Relaxed structures: Pnma LaFeO3(100) on Fm-3m KCl(110)

2 cells of LaFeO3(100) on 3 of KCl(110), with [010] along [1-1-2]; the film is strained by −2.3% and −2.3% in the plane and +1.9% along its normal. The learned potential PET-MAD placed the film on the substrate, for up to three pairs of terminations. DFT then relaxed up to 6 Å on each side of the interface, with the rest of the substrate held and the rest of the film rigid, and the same atoms of each slab alone.

The interface (27 Cl, 28 Fe, 27 K, 28 La and 84 O atoms), relaxed in r2SCAN+rVV10:
194
Lattice="4.4126 6.2403 0 -8.8252 6.2403 0 0 0 51.84" pbc="T T F"
Cl -4.405 3.118 6.615
Cl 0.008 3.118 6.615
Cl -4.405 9.358 6.615
K -4.417 6.239 6.669
K -0.004 6.239 6.669
K 4.409 6.239 6.669
K -2.202 3.123 8.745
K -6.614 9.363 8.745
K -2.202 9.363 8.745
Cl -6.62 6.243 8.753
Cl -2.208 6.243 8.753
Cl 2.205 6.243 8.753
K 0 0 10.987
Cl -4.413 3.12 10.987
Cl 0 3.12 10.987
K -4.413 6.24 10.987
K 0 6.24 10.987
Cl -4.413 9.361 10.987
K -2.206 3.12 13.193
K 2.206 3.12 13.193
Cl -6.619 6.24 13.193
Cl -2.206 6.24 13.193
Cl 2.206 6.24 13.193
K -2.206 9.361 13.193
K 0 0 15.399
Cl -4.413 3.12 15.399
Cl 0 3.12 15.399
K -4.413 6.24 15.399
K 0 6.24 15.399
Cl -4.413 9.361 15.399
K -2.206 3.12 17.606
K 2.206 3.12 17.606
Cl -6.619 6.24 17.606
Cl -2.206 6.24 17.606
Cl 2.206 6.24 17.606
K -2.206 9.361 17.606
Cl -4.357 3.114 19.83
K -4.323 6.237 19.833
K -0.01 6.246 19.828
K 4.393 6.211 19.771
Cl -4.409 9.343 19.753
Cl -0.118 3.12 19.855
Cl -6.586 6.239 21.848
K 2.103 3.079 21.888
Cl 2.193 6.258 22.027
K -2.127 9.331 21.997
K -2.295 3.121 22.201
Cl -2.055 6.195 22.19
Cl -4.512 9.416 23.711
K -4.277 12.21 23.95
K -4.565 6.6 24.165
Cl -4.529 3.607 24.316
K 0.294 5.818 24.427
Cl 0.576 2.545 24.927
O -1.311 4.877 26.349
O 0.831 7.635 26.372
O -5.571 7.813 26.401
O -3.589 11.011 26.377
La -3.247 3.671 26.951
O 1.534 5.035 27.046
O -2.881 8.2 27.147
Fe -0.005 3.84 27.334
O -5.466 5.304 27.337
La -7.508 6.848 27.295
La -5.39 9.928 27.425
Fe -2.256 10.004 27.358
O -1.252 2.306 27.507
Fe 2.153 6.842 27.462
Fe -4.313 6.946 27.48
La -0.998 6.834 27.653
O 1.225 2.678 28.542
O -3.17 5.722 28.539
O 3.681 6.135 28.539
O -0.667 9.24 28.535
O -0.624 4.616 29.037
O -3.146 10.388 29.019
O 1.208 7.204 29.084
O -5.071 7.668 29.062
La -5.322 5.184 29.947
La -0.956 2.134 29.968
O -5.674 10.142 30.112
Fe -2.104 5.268 30.195
O -7.308 6.616 30.183
O -1.326 7.059 30.181
Fe -6.516 8.402 30.19
Fe 0.103 8.393 30.201
Fe -4.317 11.517 30.166
O -2.905 3.498 30.306
La 1.199 5.256 30.466
La -3.25 8.431 30.477
O 0.905 2.79 31.435
O -3.526 5.917 31.433
O 3.452 6.379 31.437
O -0.979 9.502 31.443
O -0.987 4.829 31.815
O 0.912 7.485 31.814
O -5.399 7.949 31.815
O -3.5 10.605 31.814
La -3.262 3.748 32.859
La -7.675 6.869 32.859
Fe 0.09 3.72 33.048
O 1.465 5.077 32.967
Fe -4.323 6.841 33.048
Fe 2.296 6.841 33.048
O -2.948 8.197 32.967
Fe -2.117 9.961 33.048
O -1.284 2.364 33.129
O -5.697 5.484 33.129
La -0.969 6.815 33.235
La -5.382 9.936 33.235
O 1.169 2.614 34.277
O -3.244 5.735 34.277
O 3.683 6.194 34.275
O -0.729 9.314 34.275
O -0.729 4.633 34.644
O 1.167 7.294 34.641
O -5.142 7.754 34.644
O -3.246 10.414 34.641
La -0.969 2.134 35.687
La -5.381 5.254 35.687
O -1.284 7.044 35.79
O -5.697 10.165 35.79
Fe -2.117 5.281 35.872
Fe -6.529 8.401 35.872
Fe 0.09 8.401 35.871
Fe -4.322 11.521 35.871
O -2.947 3.517 35.954
O -7.36 6.637 35.954
La 1.15 5.309 36.062
La -3.263 8.429 36.062
O 0.909 2.808 37.103
O -3.503 5.928 37.103
O 3.429 6.388 37.107
O -0.983 9.508 37.107
O -0.987 4.829 37.466
O 0.912 7.485 37.464
O -5.399 7.949 37.466
O -3.5 10.605 37.464
La -3.262 3.748 38.51
La -7.675 6.869 38.51
O 1.465 5.077 38.617
O -2.948 8.197 38.617
Fe 0.09 3.72 38.699
Fe -4.323 6.841 38.699
Fe 2.296 6.841 38.699
Fe -2.117 9.961 38.699
O -1.284 2.364 38.78
O -5.697 5.484 38.78
La -0.969 6.815 38.886
La -5.382 9.936 38.886
O 1.169 2.614 39.928
O -3.244 5.735 39.928
O 3.683 6.194 39.926
O -0.729 9.314 39.926
O -0.724 4.641 40.263
O 1.155 7.31 40.255
O -5.137 7.761 40.263
O -3.258 10.43 40.255
La -0.991 2.149 41.291
La -5.404 5.269 41.291
O -2.944 3.526 41.532
Fe -2.116 5.262 41.503
O -7.357 6.646 41.532
O -1.269 7.024 41.514
Fe -6.528 8.382 41.503
Fe 0.107 8.409 41.505
O -5.681 10.144 41.514
Fe -4.305 11.529 41.505
La 1.123 5.334 41.712
La -3.29 8.454 41.712
O 0.896 2.872 42.627
O -3.516 5.992 42.627
O 3.368 6.367 42.628
O -1.045 9.487 42.628
O -1.012 4.741 43.118
O 0.967 7.538 43.116
O -5.425 7.862 43.118
O -3.445 10.658 43.116
Fe 0.176 3.578 44.248
La -3.245 3.741 44.178
Fe -4.236 6.698 44.248
Fe 2.46 6.807 44.248
La -7.658 6.862 44.178
Fe -1.952 9.927 44.248
O 1.247 5.242 44.346
O -3.165 8.363 44.346
La -1.081 6.89 44.437
La -5.493 10.01 44.437
O -1.316 2.374 44.49
O -5.729 5.494 44.49
O 1.471 2.656 45.281
O -2.941 5.776 45.281
O 3.761 5.891 45.282
O -0.652 9.011 45.282

The strained slab of Pnma LaFeO3(100) alone (28 Fe, 28 La and 84 O atoms), relaxed in r2SCAN+rVV10:
140
Lattice="4.4126 6.2403 0 -8.8252 6.2403 0 0 0 32" pbc="T T F"
O -1.318 4.799 6.572
O 0.805 7.805 6.572
O -5.731 7.92 6.572
O -3.607 10.925 6.572
O 1.494 5.065 7.296
O -2.918 8.185 7.296
La -3.183 3.691 7.366
La -7.595 6.811 7.366
O -1.053 2.184 7.468
Fe 0.014 3.855 7.545
O -5.466 5.304 7.468
Fe 2.14 6.863 7.543
Fe -4.399 6.975 7.545
Fe -2.272 9.983 7.543
La -1.002 6.829 7.686
La -5.414 9.949 7.686
O 1.217 2.667 8.719
O -3.195 5.788 8.719
O 3.663 6.126 8.722
O -0.75 9.246 8.722
O -0.668 4.564 9.197
O 1.244 7.269 9.195
O -5.081 7.684 9.197
O -3.169 10.389 9.195
La -0.933 2.098 10.108
La -5.345 5.218 10.108
Fe -2.109 5.279 10.339
O -1.288 7.033 10.31
Fe -6.521 8.399 10.339
Fe 0.093 8.39 10.337
O -5.701 10.154 10.31
Fe -4.32 11.51 10.337
O -2.906 3.497 10.356
O -7.319 6.617 10.356
La 1.184 5.282 10.585
La -3.228 8.402 10.585
O 0.896 2.78 11.579
O -3.517 5.9 11.579
O 3.454 6.383 11.587
O -0.958 9.503 11.587
O -0.981 4.823 11.942
O 0.918 7.479 11.941
O -5.393 7.944 11.942
O -3.494 10.6 11.941
La -3.256 3.743 12.986
La -7.669 6.863 12.986
O 1.47 5.071 13.094
O -2.942 8.191 13.094
Fe 0.096 3.715 13.176
Fe -4.317 6.835 13.176
Fe 2.302 6.835 13.175
Fe -2.111 9.956 13.175
O -1.278 2.358 13.256
O -5.691 5.478 13.256
La -0.963 6.81 13.363
La -5.376 9.93 13.363
O 1.175 2.609 14.404
O -3.237 5.729 14.404
O 3.689 6.188 14.403
O -0.723 9.309 14.403
O -0.723 4.628 14.771
O 1.173 7.288 14.768
O -5.136 7.748 14.771
O -3.24 10.409 14.768
La -0.963 2.128 15.814
La -5.375 5.249 15.814
O -1.278 7.039 15.918
O -5.691 10.159 15.918
Fe -2.111 5.275 15.999
Fe -6.523 8.395 15.999
Fe 0.096 8.395 15.998
Fe -4.316 11.515 15.998
O -2.941 3.511 16.081
O -7.354 6.631 16.081
La 1.156 5.303 16.189
La -3.257 8.424 16.189
O 0.915 2.802 17.231
O -3.497 5.922 17.231
O 3.436 6.382 17.234
O -0.977 9.502 17.234
O -0.981 4.823 17.593
O 0.918 7.479 17.592
O -5.393 7.944 17.593
O -3.494 10.6 17.592
La -3.256 3.743 18.637
La -7.669 6.863 18.637
O 1.47 5.071 18.745
O -2.942 8.191 18.745
Fe 0.096 3.715 18.827
Fe -4.317 6.835 18.827
Fe 2.302 6.835 18.826
Fe -2.111 9.956 18.826
O -1.278 2.358 18.907
O -5.691 5.478 18.907
La -0.963 6.81 19.014
La -5.376 9.93 19.014
O 1.175 2.609 20.055
O -3.237 5.729 20.055
O 3.689 6.188 20.054
O -0.723 9.309 20.054
O -0.718 4.635 20.39
O 1.161 7.304 20.383
O -5.131 7.756 20.39
O -3.252 10.425 20.383
La -0.985 2.143 21.419
La -5.398 5.263 21.419
Fe -2.11 5.256 21.63
O -1.263 7.018 21.641
Fe -6.522 8.377 21.63
Fe 0.113 8.403 21.632
O -5.675 10.138 21.641
Fe -4.299 11.523 21.632
O -2.938 3.52 21.66
O -7.351 6.64 21.66
La 1.129 5.329 21.84
La -3.284 8.449 21.84
O 0.902 2.866 22.755
O -3.51 5.986 22.755
O 3.374 6.361 22.755
O -1.038 9.482 22.755
O -1.006 4.736 23.246
O 0.973 7.532 23.243
O -5.419 7.856 23.246
O -3.439 10.652 23.243
La -3.239 3.736 24.306
La -7.652 6.856 24.306
Fe 0.182 3.572 24.375
Fe -4.23 6.693 24.375
Fe 2.466 6.801 24.376
Fe -1.946 9.921 24.376
O 1.253 5.237 24.474
O -3.159 8.357 24.474
O -1.31 2.368 24.617
O -5.723 5.489 24.617
La -1.075 6.884 24.564
La -5.487 10.005 24.564
O 1.477 2.65 25.409
O -2.935 5.77 25.409
O 3.767 5.885 25.409
O -0.646 9.005 25.409

The interface (27 Cl, 28 Fe, 27 K, 28 La and 84 O atoms), relaxed in r2SCAN+rVV10:
194
Lattice="4.4126 6.2403 0 -8.8252 6.2403 0 0 0 51.84" pbc="T T F"
Cl -4.405 3.118 6.736
Cl 0.008 3.118 6.736
Cl -4.405 9.358 6.736
K -4.417 6.239 6.789
K -0.004 6.239 6.789
K 4.409 6.239 6.789
K -2.202 3.123 8.865
Cl -6.62 6.243 8.873
Cl -2.208 6.243 8.873
Cl 2.205 6.243 8.873
K -6.614 9.363 8.865
K -2.202 9.363 8.865
K 0 0 11.107
Cl -4.413 3.12 11.107
Cl 0 3.12 11.107
K -4.413 6.24 11.107
K 0 6.24 11.107
Cl -4.413 9.361 11.107
K -2.206 3.12 13.314
K 2.206 3.12 13.314
Cl -6.619 6.24 13.314
Cl -2.206 6.24 13.314
Cl 2.206 6.24 13.314
K -2.206 9.361 13.314
K 0 0 15.52
Cl -4.413 3.12 15.52
Cl 0 3.12 15.52
K -4.413 6.24 15.52
K 0 6.24 15.52
Cl -4.413 9.361 15.52
K -2.206 3.12 17.726
K 2.206 3.12 17.726
Cl -6.619 6.24 17.726
Cl -2.206 6.24 17.726
Cl 2.206 6.24 17.726
K -2.206 9.361 17.726
Cl -4.389 3.12 19.948
K -8.804 6.229 19.909
K 0.001 6.227 19.881
K -4.44 6.266 19.905
Cl -4.407 9.366 19.934
Cl -0.004 3.115 19.967
Cl -2.246 6.231 22.035
Cl 2.238 6.256 22.049
Cl -6.627 6.239 22.14
K -2.216 3.125 22.187
K 2.196 3.107 22.226
K -2.127 9.372 22.159
K -0.01 6.259 24.058
Cl -4.301 9.332 24.118
K -4.411 6.193 24.276
K 4.371 6.257 24.278
Cl -0.082 3.23 24.424
Cl -4.346 3.085 24.63
O -1.729 5.561 26.068
O 1.914 7.311 26.185
O -6.202 8.324 26.25
O -2.57 10.778 26.258
La -2.08 3.361 26.863
O 2.498 4.747 27.018
O -4.458 5.165 27.056
Fe -1.17 9.757 27.094
Fe 1.365 3.202 27.162
Fe -3.017 6.4 27.235
O -2.024 8.046 27.171
La -4.322 9.58 27.199
O -0.11 1.902 27.325
Fe 3.187 6.505 27.339
La 0.057 6.577 27.427
La -6.496 6.471 27.475
O 0.421 8.964 28.252
O -4.175 11.953 28.453
O 0.199 4.371 28.552
O -4.235 7.414 28.608
O -2.286 5.488 28.684
O -6.728 8.768 28.81
O 2.246 6.887 28.938
O -2.012 10.144 28.879
La 0.044 1.776 29.919
La -4.298 4.853 29.856
O -0.284 6.744 29.947
Fe -1.035 4.929 30.038
O -4.587 9.764 30.037
O -1.865 3.153 30.137
O -6.287 6.291 30.091
Fe 1.149 8.04 30.052
Fe -5.453 8.061 30.091
Fe -3.268 11.134 30.059
La 2.229 4.835 30.191
La -2.246 8.073 30.188
O 0.053 9.14 31.247
O -2.446 5.544 31.334
O -4.343 12.253 31.28
O -6.862 8.643 31.377
O 0.067 4.461 31.643
O 1.966 7.117 31.641
O -4.346 7.582 31.643
O -2.447 10.238 31.641
La -2.209 3.381 32.687
La -6.621 6.501 32.687
O 2.518 4.709 32.794
O -1.895 7.829 32.794
Fe 1.143 3.353 32.876
Fe -3.269 6.473 32.876
Fe 3.349 6.473 32.876
Fe -1.064 9.594 32.876
O -0.231 1.996 32.957
O -4.643 5.117 32.957
La 0.084 6.448 33.063
La -4.328 9.568 33.063
O -2.19 5.367 34.105
O -6.603 8.487 34.105
O 0.324 8.947 34.103
O -4.089 12.067 34.103
O 0.325 4.266 34.472
O 2.22 6.926 34.468
O -4.088 7.386 34.472
O -2.192 10.047 34.468
La 0.085 1.766 35.515
La -4.328 4.887 35.515
O -0.231 6.677 35.618
O -4.644 9.797 35.618
Fe -1.063 4.913 35.7
Fe -5.476 8.033 35.7
Fe 1.144 8.033 35.699
Fe -3.269 11.153 35.699
O -1.894 3.149 35.782
O -6.307 6.269 35.782
La 2.203 4.941 35.89
La -2.209 8.062 35.89
O -2.45 5.56 36.931
O -6.862 8.68 36.931
O 0.07 9.14 36.935
O -4.342 12.26 36.935
O 0.067 4.461 37.294
O 1.966 7.117 37.292
O -4.346 7.582 37.294
O -2.447 10.238 37.292
La -2.209 3.381 38.338
La -6.621 6.501 38.338
O 2.518 4.709 38.445
O -1.895 7.829 38.445
Fe 1.143 3.353 38.527
Fe -3.269 6.473 38.527
Fe 3.349 6.473 38.527
Fe -1.064 9.594 38.527
O -0.231 1.996 38.607
O -4.643 5.117 38.607
La 0.084 6.448 38.714
La -4.328 9.568 38.714
O -2.19 5.367 39.755
O -6.603 8.487 39.755
O 0.324 8.947 39.754
O -4.089 12.067 39.754
O 0.295 4.284 39.983
O -4.117 7.404 39.983
O 2.235 6.944 40.104
O -2.178 10.064 40.104
La 0.098 1.81 41.217
La -4.315 4.931 41.217
Fe -1.073 4.87 41.301
O -0.2 6.627 41.294
Fe -5.485 7.991 41.301
Fe 1.153 8.03 41.306
O -4.612 9.747 41.294
Fe -3.26 11.15 41.306
O -1.912 3.128 41.393
La 2.222 4.921 41.434
O -6.324 6.248 41.393
La -2.19 8.041 41.434
O -0.036 9.053 42.416
O -4.449 12.174 42.416
O 0.217 4.217 42.535
O -4.195 7.337 42.535
O -2.245 5.506 42.776
O -6.658 8.626 42.776
O 2.016 7.126 43.016
O -2.397 10.246 43.016
La -2.209 3.305 44.05
La -6.622 6.426 44.05
Fe 0.881 3.473 44.12
Fe 3.501 6.342 44.066
La -0.067 6.435 44.118
Fe -3.531 6.593 44.12
Fe -0.912 9.462 44.066
La -4.48 9.555 44.118
O -0.104 1.854 44.19
O 2.329 4.717 44.202
O -4.516 4.974 44.19
O -2.084 7.838 44.202
O 0.388 8.573 45.096
O -4.024 11.693 45.096
O -0.418 4.423 45.152
O -4.83 7.544 45.152

The strained slab of Pnma LaFeO3(100) alone (28 Fe, 28 La and 84 O atoms), relaxed in r2SCAN+rVV10:
140
Lattice="4.4126 6.2403 0 -8.8252 6.2403 0 0 0 32" pbc="T T F"
O -1.674 5.371 6.525
O -6.086 8.491 6.525
O 1.879 7.508 6.585
O -2.533 10.628 6.585
O 2.449 4.842 7.434
O -1.964 7.962 7.435
O -0.02 1.924 7.477
Fe 1.41 3.226 7.506
O -4.433 5.045 7.477
Fe -3.003 6.346 7.506
La -2.039 3.363 7.559
La -6.452 6.483 7.559
La 0.099 6.513 7.633
Fe 3.225 6.573 7.553
La -4.313 9.633 7.633
Fe -1.188 9.693 7.553
O 0.341 8.901 8.697
O -4.072 12.021 8.697
O 0.17 4.304 8.864
O -4.242 7.424 8.864
O -2.305 5.593 9.096
O -6.718 8.713 9.096
O 2.353 6.95 9.234
O -2.06 10.07 9.234
La 0.091 1.744 10.215
La -4.322 4.864 10.215
O -0.205 6.673 10.292
O -4.618 9.793 10.293
O -1.853 3.154 10.383
Fe -1.023 4.925 10.375
O -6.266 6.274 10.382
Fe -5.435 8.046 10.376
Fe 1.158 8.019 10.357
Fe -3.255 11.139 10.358
La 2.216 4.875 10.485
La -2.196 7.995 10.485
O 0.087 9.118 11.578
O -4.326 12.238 11.578
O -2.423 5.505 11.676
O -6.835 8.625 11.677
O 0.088 4.441 11.944
O 1.987 7.097 11.943
O -4.324 7.561 11.944
O -2.425 10.217 11.943
La -2.187 3.36 12.988
La -6.6 6.48 12.988
O 2.539 4.689 13.096
O -1.873 7.809 13.096
Fe 1.165 3.332 13.178
Fe -3.248 6.452 13.178
Fe 3.37 6.453 13.177
Fe -1.042 9.573 13.177
O -0.209 1.976 13.258
O -4.622 5.096 13.258
La 0.106 6.427 13.365
La -4.307 9.547 13.365
O -2.168 5.346 14.406
O -6.581 8.466 14.406
O 0.346 8.926 14.405
O -4.067 12.046 14.405
O 0.346 4.245 14.774
O 2.242 6.906 14.77
O -4.067 7.365 14.774
O -2.171 10.026 14.77
La 0.106 1.746 15.816
La -4.306 4.866 15.816
O -0.209 6.656 15.92
O -4.622 9.776 15.92
Fe -1.042 4.892 16.001
Fe -5.455 8.012 16.001
Fe 1.165 8.013 16
Fe -3.247 11.133 16
O -1.872 3.128 16.083
O -6.285 6.248 16.083
La 2.225 4.921 16.191
La -2.188 8.041 16.191
O -2.428 5.54 17.233
O -6.841 8.66 17.233
O 0.092 9.12 17.236
O -4.321 12.24 17.236
O 0.088 4.441 17.595
O 1.987 7.097 17.594
O -4.324 7.561 17.595
O -2.425 10.217 17.594
La -2.187 3.36 18.639
La -6.6 6.48 18.639
O 2.539 4.689 18.747
O -1.873 7.809 18.747
Fe 1.165 3.332 18.828
Fe -3.248 6.452 18.828
Fe 3.37 6.453 18.828
Fe -1.042 9.573 18.828
O -0.209 1.976 18.909
O -4.622 5.096 18.909
La 0.106 6.427 19.016
La -4.307 9.547 19.016
O -2.168 5.346 20.057
O -6.581 8.466 20.057
O 0.346 8.926 20.056
O -4.067 12.046 20.056
O 0.317 4.263 20.285
O -4.096 7.384 20.285
O 2.256 6.923 20.406
O -2.156 10.043 20.406
La 0.119 1.79 21.519
La -4.293 4.91 21.519
Fe -1.051 4.85 21.602
O -0.178 6.606 21.595
Fe -5.464 7.97 21.602
Fe 1.174 8.009 21.607
O -4.591 9.726 21.595
Fe -3.239 11.129 21.607
O -1.89 3.107 21.694
La 2.244 4.9 21.735
O -6.303 6.228 21.694
La -2.169 8.02 21.735
O -0.015 9.033 22.717
O -4.427 12.153 22.717
O 0.239 4.196 22.837
O -4.174 7.316 22.837
O -2.224 5.485 23.078
O -6.636 8.605 23.078
O 2.037 7.105 23.317
O -2.376 10.225 23.317
La -2.187 3.285 24.351
Fe 0.903 3.452 24.422
Fe 3.522 6.321 24.367
La -6.6 6.405 24.351
La -0.046 6.415 24.419
Fe -3.51 6.573 24.422
Fe -0.89 9.441 24.367
La -4.458 9.535 24.419
O -0.083 1.833 24.491
O 2.35 4.697 24.504
O -4.495 4.953 24.491
O -2.062 7.817 24.504
O 0.41 8.552 25.397
O -4.003 11.672 25.397
O -0.396 4.403 25.454
O -4.809 7.523 25.454
